Relaxed surfaces of Ni5O4S (P63/mmc)

Miller indices refer to the conventional cell with roughly a = 3.0 Å, c = 25.0 Å. A slab's termination, or an adsorbate's site, needn't be the most stable one. Unless it was free, the lattice is the bulk crystal's, which may come from another functional.

A (0001) slab (10 Ni, 8 O and 2 S atoms), relaxed in r2SCAN with the first 13 atoms held:
20
Lattice="3.0401 0 0 -1.5201 2.6328 0 0 0 37.4774" pbc="T T F"
O 0 1.755 11.63
Ni 1.52 0.878 12.79
O 0 0 13.946
Ni 0 1.755 15.167
S 1.52 0.878 16.648
Ni 0 1.755 18.128
O 0 0 19.349
Ni 1.52 0.878 20.505
O 0 1.755 21.666
Ni 0 0 22.827
O 1.52 0.878 23.989
Ni 0 1.755 25.149
O 0 0 26.305
O 0 0 7.308
Ni 0 1.755 8.084
O 1.52 0.878 9.316
Ni 0 0 10.462
Ni 1.52 0.878 27.528
S 0 1.755 28.988
Ni 1.52 0.878 30.238

A (0001) slab (20 Ni, 16 O and 4 S atoms), relaxed in r2SCAN:
40
Lattice="3.0401 0 0 0 5.2656 0 0 0 38.6979" pbc="T T F"
S 1.52 4.21 7.211
Ni 0 3.274 8.414
Ni 1.52 0.793 8.563
O 1.52 2.589 9.594
O 0 0.128 9.781
Ni 1.52 4.42 10.807
Ni 0 1.778 10.88
O 1.52 0.905 12.037
O 0 3.539 11.979
Ni 0 0.025 13.17
Ni 1.52 2.665 13.17
O 0 1.787 14.334
O 1.52 4.411 14.329
Ni 1.52 0.906 15.49
Ni 0 3.538 15.493
O 0 0.028 16.646
O 1.52 2.66 16.649
Ni 0 1.783 17.868
Ni 1.52 4.416 17.868
S 1.52 0.905 19.349
S 0 3.538 19.349
Ni 0 1.783 20.83
Ni 1.52 4.415 20.829
O 0 0.027 22.048
O 1.52 2.661 22.051
Ni 1.52 0.905 23.205
Ni 0 3.538 23.208
O 0 1.778 24.369
O 1.52 4.42 24.364
Ni 0 0.032 25.528
Ni 1.52 2.657 25.528
O 1.52 0.906 26.718
O 0 3.538 26.661
Ni 1.52 4.41 27.818
Ni 0 1.787 27.891
O 1.52 2.761 28.917
O 0 5.221 29.104
Ni 0 3.426 30.135
Ni 1.52 0.641 30.284
S 0 1.577 31.487
